Relaxed structures: bilayer NbIrTe4

The layers stand free in vacuum.

The bilayer (4 Ir, 4 Nb and 16 Te atoms), relaxed in r2SCAN+rVV10:
24
Lattice="3.7876 0 0 0 12.5348 0 0 0 25.92" pbc="T T F"
Te 0 4.013 7.6
Te 0 10.083 7.704
Te 1.894 0.798 8.12
Te 1.894 7.042 8.217
Nb 1.894 3.354 9.508
Ir 1.894 9.411 9.513
Ir 0 5.796 9.603
Nb 0 11.837 9.689
Te 0 8.161 10.881
Te 0 1.859 11.071
Te 1.894 5.171 11.436
Te 1.894 11.145 11.58
Te 1.894 8.481 14.317
Te 1.894 2.478 14.457
Te 0 11.753 14.853
Te 0 5.481 14.992
Nb 0 9.188 16.201
Ir 0 3.119 16.286
Nb 1.894 0.696 16.418
Ir 1.894 6.736 16.363
Te 1.894 4.375 17.665
Te 1.894 10.662 17.8
Te 0 7.413 18.169
Te 0 1.365 18.32

One layer alone (2 Ir, 2 Nb and 8 Te atoms), relaxed in r2SCAN+rVV10:
12
Lattice="3.7876 0 0 0 12.5348 0 0 0 25.92" pbc="T T F"
Te 1.894 8.498 14.318
Te 1.894 2.468 14.475
Te 0 11.747 14.831
Te 0 5.485 14.977
Nb 0 9.19 16.211
Ir 0 3.128 16.288
Nb 1.894 0.679 16.429
Ir 1.894 6.741 16.352
Te 1.894 4.383 17.663
Te 1.894 10.657 17.81
Te 0 7.401 18.164
Te 0 1.371 18.322
